Relaxed structures from a DFT study of Ni at the Σ5 (310)[001] symmetric tilt grain boundary in fcc Ag

They can include metastable forms and reference structures, such as a clean host or a free molecule. Learned potentials proposed many of the starting structures, and made any amorphous part.

A periodic cell (Ag160Ni), relaxed in r2SCAN with the first 24 atoms held:
161
Lattice="8.2101 6.4907 0 -8.2101 6.4907 0 0 0 26.7494" pbc="T T T"
Ag -1.026 2.141 0
Ag -3.079 4.255 0
Ag 1.026 4.256 0
Ag 5.131 4.255 0
Ag -5.131 8.632 0
Ag -1.026 8.632 0
Ag 3.079 8.632 0
Ag 1.026 10.746 0
Ag -7.184 6.846 1.324
Ag -3.079 6.845 1.324
Ag 1.026 6.845 1.324
Ag 5.131 6.845 1.324
Ag -5.131 4.858 1.803
Ag -1.026 4.858 1.803
Ag 3.079 4.858 1.803
Ag -1.026 11.349 1.803
Ag -5.131 4.858 24.947
Ag -1.026 4.858 24.947
Ag 3.079 4.858 24.947
Ag -1.026 11.349 24.947
Ag -7.184 6.846 25.425
Ag -3.079 6.845 25.425
Ag 1.026 6.845 25.425
Ag 5.131 6.845 25.425
Ag -3.081 2.91 2.42
Ag 1.025 2.91 2.423
Ag -3.079 9.401 2.42
Ag 1.025 9.401 2.421
Ag -1.026 1.003 3.12
Ag -5.132 7.493 3.12
Ag -1.026 7.496 3.114
Ag 3.078 7.496 3.115
Ag -3.083 5.49 3.782
Ag 1.025 5.493 3.772
Ag 5.134 5.49 3.781
Ag 1.026 11.98 3.781
Ag -1.032 3.569 4.4
Ag 3.083 3.569 4.399
Ag -1.024 10.059 4.406
Ag 3.075 10.059 4.406
Ag 1.025 1.62 5.046
Ag -3.077 8.113 5.039
Ag 1.025 8.113 5.043
Ag 5.127 8.114 5.039
Ag -5.138 6.157 5.718
Ag -1.027 6.163 5.706
Ag 3.078 6.163 5.706
Ag 7.189 6.157 5.718
Ag 1.023 4.219 6.331
Ag -3.089 4.21 6.361
Ag 5.136 4.21 6.361
Ag 1.024 10.699 6.365
Ag -1.032 2.267 6.982
Ag -5.128 8.757 6.983
Ag -1.021 8.757 7.001
Ag 3.07 8.758 7.001
Ag -3.078 6.807 7.63
Ag 1.023 6.807 7.649
Ag 5.124 6.808 7.63
Ag -7.187 6.803 7.665
Ag -5.15 4.854 8.329
Ag -1.023 4.859 8.299
Ag 3.07 4.858 8.3
Ag -1.013 11.344 8.329
Ag -3.086 2.905 8.945
Ag 1.024 2.939 8.886
Ag -3.079 9.396 8.945
Ag 1.023 9.402 8.973
Ag -1.049 0.983 9.559
Ag -5.114 7.473 9.558
Ag -1.025 7.471 9.583
Ag 3.072 7.471 9.584
Ag -3.068 5.476 10.204
Ag 5.111 5.476 10.203
Ag 1.022 5.462 10.261
Ag 1.022 11.963 10.323
Ag -1.055 3.579 10.939
Ag 3.1 3.579 10.94
Ag -1.046 10.031 10.936
Ag 3.092 10.032 10.937
Ag 1.024 1.706 11.368
Ag -3.106 8.125 11.573
Ag 1.022 8.093 11.585
Ag 5.151 8.123 11.572
Ag -5.04 6.082 12.032
Ag -1.056 6.121 12.045
Ag 3.098 6.122 12.046
Ag 7.084 6.084 12.031
Ag 1.024 10.61 13.347
Ag -0.909 2.167 13.374
Ag -2.989 4.25 13.374
Ag 5.034 4.248 13.374
Ag 1.022 4.412 13.383
Ni -7.188 6.675 13.379
Ag -5.256 8.657 13.373
Ag -1.066 8.678 13.371
Ag 3.114 8.676 13.371
Ag -5.034 6.085 14.712
Ag -1.054 6.126 14.701
Ag 3.107 6.125 14.702
Ag 7.079 6.083 14.711
Ag -3.104 8.126 15.172
Ag 1.024 8.098 15.158
Ag 5.153 8.128 15.174
Ag 1.023 1.713 15.382
Ag -1.055 3.582 15.807
Ag 3.103 3.582 15.809
Ag -1.045 10.033 15.809
Ag 3.091 10.032 15.808
Ag 1.023 11.965 16.416
Ag -3.064 5.48 16.543
Ag 1.026 5.467 16.482
Ag 5.115 5.479 16.545
Ag -1.049 0.984 17.187
Ag -5.115 7.475 17.187
Ag -1.024 7.474 17.163
Ag 3.072 7.474 17.164
Ag -3.084 2.908 17.801
Ag -3.076 9.397 17.802
Ag 1.025 9.405 17.772
Ag 1.026 2.943 17.861
Ag -5.15 4.855 18.415
Ag -1.022 4.861 18.448
Ag 3.071 4.862 18.448
Ag -1.011 11.346 18.417
Ag -7.185 6.805 19.081
Ag -3.076 6.809 19.117
Ag 1.025 6.808 19.098
Ag 5.127 6.809 19.117
Ag -1.02 8.76 19.747
Ag 3.07 8.76 19.747
Ag -1.032 2.268 19.765
Ag -5.128 8.759 19.764
Ag -3.086 4.212 20.386
Ag 1.026 4.221 20.416
Ag 5.139 4.212 20.385
Ag 1.026 10.7 20.381
Ag -5.137 6.159 21.029
Ag -1.027 6.165 21.042
Ag 3.079 6.166 21.043
Ag 7.189 6.159 21.029
Ag 1.027 1.621 21.703
Ag -3.076 8.115 21.708
Ag 1.027 8.114 21.705
Ag 5.128 8.115 21.709
Ag -1.031 3.57 22.349
Ag 3.083 3.57 22.349
Ag -1.025 10.061 22.343
Ag 3.076 10.06 22.343
Ag -3.081 5.492 22.966
Ag 1.028 5.494 22.976
Ag 5.136 5.492 22.966
Ag 1.027 11.982 22.966
Ag -1.026 1.002 23.63
Ag -5.132 7.494 23.631
Ag -1.027 7.498 23.636
Ag 3.078 7.496 23.636
Ag -3.078 2.912 24.327
Ag 1.028 2.912 24.325
Ag -3.076 9.402 24.327
Ag 1.027 9.402 24.327

A periodic cell (Ag159Ni), relaxed in r2SCAN with the first 24 atoms held:
160
Lattice="8.2101 6.4907 0 -8.2101 6.4907 0 0 0 26.7494" pbc="T T T"
Ag -1.026 2.141 0
Ag -3.079 4.255 0
Ag 1.026 4.256 0
Ag 5.131 4.255 0
Ag -5.131 8.632 0
Ag -1.026 8.632 0
Ag 3.079 8.632 0
Ag 1.026 10.746 0
Ag -7.184 6.846 1.324
Ag -3.079 6.845 1.324
Ag 1.026 6.845 1.324
Ag 5.131 6.845 1.324
Ag -5.131 4.858 1.803
Ag -1.026 4.858 1.803
Ag 3.079 4.858 1.803
Ag -1.026 11.349 1.803
Ag -5.131 4.858 24.947
Ag -1.026 4.858 24.947
Ag 3.079 4.858 24.947
Ag -1.026 11.349 24.947
Ag -7.184 6.846 25.425
Ag -3.079 6.845 25.425
Ag 1.026 6.845 25.425
Ag 5.131 6.845 25.425
Ag -3.081 2.912 2.43
Ag 1.026 2.912 2.43
Ag -3.08 9.403 2.43
Ag 1.025 9.403 2.429
Ag -1.027 1.005 3.131
Ag -5.132 7.497 3.128
Ag -1.027 7.498 3.127
Ag 3.079 7.497 3.127
Ag -3.082 5.496 3.789
Ag 1.027 5.497 3.789
Ag 5.132 5.495 3.794
Ag 1.023 11.986 3.793
Ag -1.027 3.577 4.416
Ag 3.082 3.576 4.421
Ag -1.027 10.066 4.423
Ag 3.074 10.067 4.422
Ag 1.027 1.632 5.06
Ag -3.08 8.12 5.059
Ag 1.024 8.12 5.059
Ag 5.127 8.123 5.06
Ag -5.136 6.171 5.733
Ag -1.028 6.17 5.729
Ag 3.08 6.171 5.733
Ag 7.182 6.168 5.739
Ag -3.086 4.227 6.377
Ag 1.027 4.227 6.376
Ag 5.132 4.219 6.391
Ag 1.018 10.71 6.392
Ag -1.028 2.289 7.011
Ag -5.126 8.773 7.026
Ag -1.029 8.766 7.025
Ag 3.068 8.774 7.026
Ag -7.189 6.826 7.669
Ag -3.084 6.824 7.671
Ag 1.022 6.824 7.67
Ag 5.127 6.826 7.667
Ag -5.143 4.875 8.344
Ag -1.03 4.883 8.339
Ag 3.082 4.875 8.344
Ag -1.031 11.342 8.361
Ag -3.085 2.94 8.967
Ag 1.024 2.939 8.967
Ag -3.069 9.405 9.014
Ag 1.006 9.404 9.014
Ag -1.03 1.012 9.583
Ag -5.127 7.502 9.615
Ag -1.031 7.505 9.617
Ag 3.066 7.502 9.615
Ag -3.09 5.51 10.279
Ag 1.026 5.51 10.279
Ag 5.142 5.482 10.26
Ag 1.004 11.972 10.261
Ag -1.031 3.616 10.956
Ag 3.081 3.584 10.956
Ag 3.068 10.075 10.955
Ag -1.03 10.038 11.101
Ag 1.002 1.645 11.551
Ag 5.145 8.137 11.551
Ag -3.059 8.137 11.697
Ag 0.995 8.136 11.698
Ag -5.169 6.136 12.055
Ag 3.103 6.137 12.054
Ag -1.034 6.186 12.065
Ag 7.177 6.162 12.051
Ag -1.031 2.26 13.371
Ag 5.266 4.206 13.379
Ag -3.079 4.388 13.379
Ag 1.016 4.388 13.379
Ni -1.031 8.616 13.371
Ag -5.202 8.736 13.371
Ag 3.14 8.738 13.371
Ag 0.88 10.696 13.374
Ag -5.167 6.136 14.692
Ag 3.111 6.137 14.691
Ag -1.028 6.188 14.683
Ag 7.182 6.161 14.695
Ag -3.058 8.134 15.045
Ag 0.998 8.136 15.044
Ag 1.004 1.646 15.194
Ag 5.147 8.137 15.194
Ag -1.031 10.035 15.647
Ag -1.03 3.615 15.79
Ag 3.082 3.582 15.789
Ag 3.067 10.073 15.79
Ag -3.088 5.51 16.465
Ag 1.03 5.511 16.465
Ag 5.147 5.482 16.485
Ag 1.006 11.973 16.485
Ag -5.127 7.501 17.133
Ag -1.03 7.503 17.131
Ag 3.067 7.501 17.133
Ag -1.03 1.012 17.164
Ag -3.066 9.404 17.732
Ag 1.009 9.404 17.731
Ag -3.083 2.94 17.778
Ag 1.027 2.94 17.778
Ag -5.141 4.873 18.403
Ag -1.029 4.882 18.407
Ag 3.083 4.874 18.403
Ag -1.029 11.34 18.385
Ag -7.187 6.826 19.079
Ag -3.082 6.822 19.076
Ag 1.026 6.822 19.076
Ag 5.13 6.825 19.079
Ag -1.028 2.289 19.738
Ag -5.125 8.773 19.722
Ag -1.028 8.766 19.723
Ag 3.07 8.773 19.722
Ag -3.084 4.226 20.37
Ag 1.03 4.226 20.37
Ag 5.135 4.219 20.355
Ag 1.021 10.71 20.355
Ag -5.135 6.171 21.014
Ag -1.027 6.17 21.019
Ag 3.081 6.172 21.015
Ag 7.183 6.168 21.009
Ag 1.028 1.632 21.689
Ag -3.078 8.121 21.689
Ag 1.026 8.121 21.688
Ag 5.129 8.123 21.688
Ag -1.027 3.577 22.333
Ag 3.082 3.575 22.328
Ag -1.027 10.065 22.326
Ag 3.074 10.066 22.327
Ag -3.08 5.497 22.958
Ag 1.03 5.497 22.958
Ag 5.134 5.495 22.954
Ag 1.026 11.986 22.954
Ag -1.026 1.005 23.619
Ag -5.132 7.497 23.622
Ag -1.026 7.497 23.623
Ag 3.079 7.496 23.622
Ag -3.078 2.913 24.317
Ag 1.028 2.913 24.317
Ag -3.077 9.404 24.318
Ag 1.027 9.404 24.318

A periodic cell (Ag159Ni), relaxed in r2SCAN with the first 24 atoms held:
160
Lattice="8.2101 6.4907 0 -8.2101 6.4907 0 0 0 26.7494" pbc="T T T"
Ag -1.026 2.141 0
Ag -3.079 4.255 0
Ag 1.026 4.256 0
Ag 5.131 4.255 0
Ag -5.131 8.632 0
Ag -1.026 8.632 0
Ag 3.079 8.632 0
Ag 1.026 10.746 0
Ag -7.184 6.846 1.324
Ag -3.079 6.845 1.324
Ag 1.026 6.845 1.324
Ag 5.131 6.845 1.324
Ag -5.131 4.858 1.803
Ag -1.026 4.858 1.803
Ag 3.079 4.858 1.803
Ag -1.026 11.349 1.803
Ag -5.131 4.858 24.947
Ag -1.026 4.858 24.947
Ag 3.079 4.858 24.947
Ag -1.026 11.349 24.947
Ag -7.184 6.846 25.425
Ag -3.079 6.845 25.425
Ag 1.026 6.845 25.425
Ag 5.131 6.845 25.425
Ag -3.084 2.913 2.427
Ag 1.027 2.913 2.427
Ag -3.079 9.404 2.431
Ag 1.023 9.404 2.431
Ag -1.027 1.01 3.122
Ag -5.13 7.498 3.129
Ag -1.027 7.5 3.124
Ag 3.076 7.498 3.129
Ag -3.083 5.497 3.787
Ag 1.027 5.497 3.787
Ag 5.129 5.498 3.79
Ag 1.025 11.989 3.791
Ag -1.028 3.577 4.412
Ag 3.079 3.579 4.419
Ag -1.028 10.063 4.428
Ag 3.075 10.07 4.419
Ag 1.024 1.636 5.054
Ag -3.077 8.121 5.064
Ag 1.02 8.12 5.064
Ag 5.128 8.127 5.054
Ag -5.126 6.176 5.737
Ag -1.029 6.17 5.714
Ag 3.069 6.176 5.737
Ag 7.182 6.178 5.72
Ag -3.08 4.232 6.378
Ag 1.018 4.232 6.378
Ag 5.131 4.219 6.377
Ag 1.019 10.71 6.377
Ag -1.03 2.299 7.016
Ag -5.134 8.772 7.013
Ag 3.076 8.773 7.014
Ag -1.028 8.744 7.056
Ag -7.196 6.828 7.654
Ag -3.047 6.836 7.687
Ag 0.984 6.833 7.688
Ag 5.134 6.826 7.655
Ag -5.14 4.866 8.325
Ag -1.032 4.93 8.35
Ag 3.079 4.865 8.326
Ag -1.03 11.368 8.314
Ag -3.066 2.939 8.969
Ag 1.001 2.939 8.968
Ag -3.047 9.371 8.96
Ag 0.986 9.368 8.961
Ag -1.032 0.999 9.6
Ag -5.158 7.495 9.578
Ni -1.031 7.489 9.568
Ag 3.096 7.493 9.579
Ag -3.064 5.537 10.219
Ag 0.997 5.535 10.221
Ag 5.125 5.462 10.246
Ag 1.021 11.953 10.244
Ag 3.055 3.582 10.927
Ag -1.03 10.006 10.873
Ag 3.092 10.072 10.927
Ag -1.033 3.602 10.968
Ag -3.062 8.125 11.505
Ag 0.996 8.121 11.506
Ag 1.015 1.615 11.565
Ag 5.13 8.105 11.568
Ag -5.124 6.134 12.029
Ag 3.056 6.133 12.03
Ag 7.178 6.076 12.036
Ag -1.036 6.216 11.961
Ag -3.072 4.346 13.337
Ag 1.004 4.349 13.333
Ag -5.117 8.722 13.34
Ag 3.052 8.722 13.34
Ag -1.032 8.764 13.348
Ag -1.031 2.21 13.358
Ag 5.108 4.365 13.388
Ag 1.037 10.855 13.387
Ag -1.03 6.135 14.631
Ag -5.123 6.142 14.679
Ag 3.064 6.143 14.679
Ag 7.181 6.141 14.685
Ag 1.033 1.636 15.154
Ag -3.074 8.127 15.157
Ag 1.013 8.127 15.158
Ag 5.117 8.127 15.153
Ag -1.031 3.582 15.769
Ag 3.077 3.581 15.774
Ag -1.031 10.076 15.789
Ag 3.072 10.071 15.775
Ag -3.072 5.487 16.467
Ag 1.013 5.487 16.467
Ag 5.124 5.493 16.478
Ag 1.027 11.983 16.478
Ag -1.031 1.005 17.141
Ag -5.13 7.492 17.142
Ag -1.031 7.482 17.129
Ag 3.069 7.492 17.143
Ag -3.082 2.922 17.764
Ag 1.025 2.922 17.764
Ag -3.08 9.413 17.769
Ag 1.022 9.413 17.77
Ag -5.131 4.867 18.405
Ag -1.03 4.862 18.406
Ag 3.072 4.867 18.405
Ag -1.03 11.362 18.409
Ag -7.184 6.819 19.081
Ag -3.078 6.816 19.077
Ag 1.021 6.816 19.077
Ag 5.127 6.819 19.081
Ag -1.029 2.275 19.731
Ag -5.132 8.767 19.73
Ag -1.029 8.767 19.726
Ag 3.075 8.767 19.731
Ag -3.08 4.218 20.368
Ag 1.025 4.217 20.367
Ag 5.129 4.22 20.368
Ag 1.025 10.711 20.368
Ag -5.131 6.168 21.017
Ag -1.028 6.167 21.017
Ag 3.076 6.168 21.017
Ag 7.183 6.168 21.019
Ag 1.026 1.628 21.691
Ag -3.078 8.119 21.689
Ag 1.025 8.119 21.689
Ag 5.13 8.118 21.691
Ag -1.028 3.573 22.331
Ag 3.078 3.574 22.332
Ag -1.028 10.064 22.33
Ag 3.077 10.064 22.332
Ag -3.078 5.495 22.958
Ag 1.026 5.495 22.958
Ag 5.131 5.495 22.958
Ag 1.027 11.986 22.958
Ag -1.027 1.005 23.623
Ag -5.131 7.495 23.623
Ag -1.027 7.495 23.623
Ag 3.078 7.495 23.623
Ag -3.078 2.913 24.319
Ag 1.027 2.913 24.319
Ag -3.078 9.403 24.318
Ag 1.027 9.403 24.318

A periodic cell (Ag159Ni), relaxed in r2SCAN with the first 24 atoms held:
160
Lattice="8.2101 6.4907 0 -8.2101 6.4907 0 0 0 26.7494" pbc="T T T"
Ag -1.026 2.141 0
Ag -3.079 4.255 0
Ag 1.026 4.256 0
Ag 5.131 4.255 0
Ag -5.131 8.632 0
Ag -1.026 8.632 0
Ag 3.079 8.632 0
Ag 1.026 10.746 0
Ag -7.184 6.846 1.324
Ag -3.079 6.845 1.324
Ag 1.026 6.845 1.324
Ag 5.131 6.845 1.324
Ag -5.131 4.858 1.803
Ag -1.026 4.858 1.803
Ag 3.079 4.858 1.803
Ag -1.026 11.349 1.803
Ag -5.131 4.858 24.947
Ag -1.026 4.858 24.947
Ag 3.079 4.858 24.947
Ag -1.026 11.349 24.947
Ag -7.184 6.846 25.425
Ag -3.079 6.845 25.425
Ag 1.026 6.845 25.425
Ag 5.131 6.845 25.425
Ag -3.078 2.914 2.433
Ag 1.023 2.914 2.433
Ag -3.083 9.405 2.429
Ag 1.028 9.405 2.429
Ag -1.026 1.01 3.13
Ag -5.134 7.501 3.128
Ag -1.027 7.503 3.125
Ag 3.08 7.501 3.129
Ag -3.081 5.501 3.792
Ag 1.025 5.501 3.792
Ag 5.129 5.501 3.79
Ag 1.026 11.992 3.79
Ag -1.028 3.581 4.425
Ag 3.074 3.583 4.42
Ag -1.028 10.075 4.414
Ag 3.08 10.074 4.42
Ag 1.022 1.636 5.066
Ag -3.083 8.133 5.055
Ag 1.027 8.132 5.054
Ag 5.131 8.127 5.066
Ag -5.134 6.182 5.736
Ag -1.028 6.184 5.726
Ag 3.079 6.181 5.736
Ag 7.182 6.177 5.734
Ag -3.082 4.234 6.385
Ag 1.023 4.234 6.386
Ag 5.126 4.236 6.379
Ag 1.025 10.727 6.379
Ag -1.029 2.281 7.032
Ag -5.137 8.788 7.022
Ag -1.028 8.794 7.011
Ag 3.08 8.788 7.022
Ag -7.192 6.828 7.685
Ag -3.079 6.848 7.659
Ag 1.02 6.848 7.659
Ag 5.131 6.828 7.685
Ag -1.03 4.882 8.327
Ag -1.03 11.381 8.347
Ag -5.141 4.893 8.351
Ag 3.081 4.892 8.352
Ag -3.074 2.928 8.987
Ag 1.013 2.928 8.988
Ag -3.078 9.457 8.981
Ag 1.017 9.457 8.981
Ag -1.03 1 9.65
Ag -5.128 7.515 9.598
Ag -1.031 7.544 9.595
Ag 3.069 7.515 9.598
Ag -3.057 5.51 10.237
Ag 0.996 5.511 10.235
Ag 5.154 5.525 10.331
Ag 0.992 12.013 10.331
Ag -1.029 3.589 10.979
Ag 3.047 3.6 10.954
Ag 3.103 10.09 10.952
Ag -1.033 10.184 11.025
Ag 1.017 1.578 11.608
Ag 5.131 8.073 11.61
Ag -3.063 8.169 11.559
Ag 1 8.171 11.558
Ag -5.065 6.161 12.044
Ag -1.031 6.162 12.047
Ag 3 6.162 12.045
Ni 7.177 6.211 11.971
Ag 5.187 4.462 13.169
Ag 0.957 10.953 13.165
Ag -1.03 2.15 13.344
Ag -3.052 4.325 13.378
Ag 0.991 4.327 13.382
Ag -1.03 8.736 13.389
Ag -5.105 8.755 13.369
Ag 3.042 8.757 13.369
Ag 7.181 6.083 14.519
Ag -5.131 6.115 14.683
Ag -1.029 6.138 14.693
Ag 3.076 6.117 14.683
Ag 1.033 1.609 15.139
Ag 5.119 8.102 15.138
Ag -3.083 8.112 15.18
Ag 1.024 8.112 15.181
Ag -1.029 3.563 15.751
Ag 3.073 3.569 15.803
Ag -1.03 10.07 15.799
Ag 3.078 10.059 15.805
Ag 5.154 5.48 16.449
Ag 1 11.969 16.448
Ag -3.079 5.471 16.484
Ag 1.023 5.471 16.484
Ag -1.029 0.963 17.08
Ag -5.141 7.473 17.143
Ag 3.083 7.472 17.144
Ag -1.03 7.485 17.154
Ag -3.065 2.9 17.759
Ag 1.011 2.9 17.759
Ag -3.083 9.407 17.776
Ag 1.027 9.407 17.776
Ag -5.138 4.858 18.407
Ag -1.028 4.855 18.404
Ag 3.082 4.858 18.406
Ag -1.029 11.349 18.412
Ag -7.193 6.805 19.07
Ag -3.082 6.81 19.082
Ag 1.026 6.81 19.082
Ag 5.138 6.805 19.071
Ag -1.027 2.259 19.714
Ag -5.138 8.758 19.727
Ag -1.028 8.761 19.738
Ag 3.083 8.758 19.727
Ag -3.078 4.209 20.361
Ag 1.024 4.21 20.362
Ag 5.129 4.211 20.373
Ag 1.027 10.702 20.373
Ag -5.134 6.161 21.015
Ag -1.027 6.161 21.017
Ag 3.08 6.161 21.015
Ag 7.183 6.16 21.019
Ag 1.024 1.621 21.686
Ag -3.081 8.113 21.692
Ag 1.029 8.113 21.691
Ag 5.134 8.112 21.686
Ag -1.027 3.567 22.325
Ag 3.075 3.568 22.33
Ag -1.027 10.06 22.336
Ag 3.081 10.059 22.33
Ag -3.077 5.491 22.956
Ag 1.027 5.491 22.956
Ag 5.131 5.491 22.96
Ag 1.029 11.982 22.96
Ag -1.027 1.002 23.622
Ag -5.133 7.492 23.621
Ag -1.027 7.492 23.622
Ag 3.08 7.492 23.621
Ag -3.076 2.912 24.317
Ag 1.026 2.912 24.317
Ag -3.079 9.401 24.32
Ag 1.029 9.402 24.319

A periodic cell (Ag159Ni), relaxed in r2SCAN with the first 24 atoms held:
160
Lattice="8.2101 6.4907 0 -8.2101 6.4907 0 0 0 26.7494" pbc="T T T"
Ag -1.026 2.141 0
Ag -3.079 4.255 0
Ag 1.026 4.256 0
Ag 5.131 4.255 0
Ag -5.131 8.632 0
Ag -1.026 8.632 0
Ag 3.079 8.632 0
Ag 1.026 10.746 0
Ag -7.184 6.846 1.324
Ag -3.079 6.845 1.324
Ag 1.026 6.845 1.324
Ag 5.131 6.845 1.324
Ag -5.131 4.858 1.803
Ag -1.026 4.858 1.803
Ag 3.079 4.858 1.803
Ag -1.026 11.349 1.803
Ag -5.131 4.858 24.947
Ag -1.026 4.858 24.947
Ag 3.079 4.858 24.947
Ag -1.026 11.349 24.947
Ag -7.184 6.846 25.425
Ag -3.079 6.845 25.425
Ag 1.026 6.845 25.425
Ag 5.131 6.845 25.425
Ag -3.081 2.914 2.432
Ag 1.024 2.914 2.43
Ag -3.08 9.403 2.429
Ag 1.024 9.404 2.43
Ag -1.028 1.011 3.128
Ag -5.133 7.499 3.127
Ag -1.026 7.498 3.127
Ag 3.079 7.502 3.128
Ag -3.08 5.501 3.79
Ag 1.028 5.5 3.791
Ag 5.129 5.502 3.789
Ag 1.022 11.991 3.791
Ag -1.026 3.583 4.419
Ag 3.077 3.578 4.416
Ag -1.028 10.069 4.416
Ag 3.075 10.074 4.418
Ag 1.023 1.636 5.062
Ag -3.081 8.123 5.058
Ag 1.024 8.126 5.062
Ag 5.129 8.128 5.068
Ag -5.139 6.178 5.733
Ag -1.022 6.177 5.733
Ag 3.08 6.177 5.734
Ag 7.179 6.177 5.734
Ag -3.083 4.241 6.374
Ag 1.037 4.233 6.385
Ag 5.127 4.225 6.367
Ag 1.008 10.723 6.386
Ag -1.023 2.293 7.014
Ag -5.134 8.779 7.021
Ag -1.031 8.779 7.02
Ag 3.071 8.784 7.013
Ag -7.199 6.826 7.68
Ag -3.085 6.837 7.67
Ag 1.032 6.826 7.679
Ag 5.128 6.816 7.682
Ag -5.158 4.886 8.339
Ag -1.008 4.887 8.338
Ag 3.11 4.889 8.359
Ag -1.068 11.376 8.36
Ag -3.082 2.956 8.938
Ag 1.032 2.933 8.979
Ag 1.011 9.422 8.978
Ag -3.086 9.46 8.981
Ag -1.07 0.989 9.586
Ag -5.138 7.499 9.599
Ag -1.03 7.499 9.598
Ag 3.115 7.482 9.585
Ni 5.125 5.518 10.101
Ag -3.085 5.484 10.252
Ag 1.075 5.491 10.306
Ag 0.965 11.978 10.306
Ag -1.007 3.592 10.935
Ag 3.167 3.604 10.936
Ag -1.126 10.091 10.935
Ag 3.052 10.081 10.936
Ag 5.127 8.189 11.508
Ag 0.999 1.614 11.556
Ag -3.086 8.091 11.585
Ag 1.041 8.106 11.557
Ag -5.143 6.134 12.043
Ag -1.03 6.135 12.042
Ag 3.315 6.115 11.987
Ag 6.934 6.111 11.987
Ag 1.032 4.357 13.28
Ag -5.162 8.718 13.348
Ag -1.008 8.72 13.349
Ag 1.006 10.849 13.276
Ag -1.037 2.223 13.351
Ag -3.084 4.35 13.373
Ag 3.079 8.715 13.351
Ag 5.124 4.294 13.453
Ag 3.03 6.122 14.64
Ag 7.227 6.122 14.639
Ag -5.148 6.129 14.687
Ag -1.017 6.129 14.687
Ag -3.084 8.116 15.144
Ag 1.017 1.631 15.164
Ag 1.028 8.123 15.164
Ag 5.127 8.095 15.15
Ag -1.04 3.568 15.782
Ag 3.07 3.572 15.779
Ag -1.027 10.063 15.779
Ag 3.084 10.059 15.782
Ag 5.128 5.478 16.439
Ag -3.082 5.484 16.475
Ag 1.022 5.475 16.486
Ag 1.025 11.966 16.487
Ag -1.033 0.98 17.129
Ag -5.135 7.484 17.145
Ag -1.031 7.484 17.145
Ag 3.078 7.47 17.129
Ag -3.081 2.907 17.765
Ag 1.02 2.91 17.77
Ag -3.081 9.405 17.763
Ag 1.028 9.402 17.77
Ag -5.131 4.858 18.41
Ag -1.033 4.858 18.41
Ag 3.081 4.856 18.405
Ag -1.035 11.347 18.405
Ag -7.189 6.809 19.081
Ag -3.081 6.813 19.081
Ag 1.026 6.809 19.081
Ag 5.129 6.803 19.07
Ag -1.031 2.265 19.727
Ag -5.134 8.761 19.732
Ag -1.028 8.761 19.731
Ag 3.079 8.756 19.727
Ag -3.08 4.211 20.368
Ag 1.024 4.212 20.368
Ag 5.13 4.21 20.369
Ag 1.026 10.702 20.368
Ag -5.132 6.163 21.017
Ag -1.028 6.162 21.018
Ag 3.079 6.16 21.017
Ag 7.181 6.16 21.017
Ag 1.025 1.623 21.689
Ag -3.079 8.114 21.692
Ag 1.027 8.114 21.689
Ag 5.131 8.112 21.688
Ag -1.029 3.569 22.33
Ag 3.077 3.57 22.333
Ag -1.027 10.06 22.333
Ag 3.078 10.059 22.33
Ag -3.078 5.492 22.958
Ag 1.026 5.492 22.958
Ag 5.132 5.491 22.958
Ag 1.027 11.982 22.958
Ag -1.027 1.002 23.622
Ag -5.132 7.493 23.623
Ag -1.026 7.493 23.622
Ag 3.078 7.492 23.622
Ag -3.078 2.911 24.318
Ag 1.026 2.912 24.318
Ag -3.078 9.402 24.319
Ag 1.028 9.402 24.318
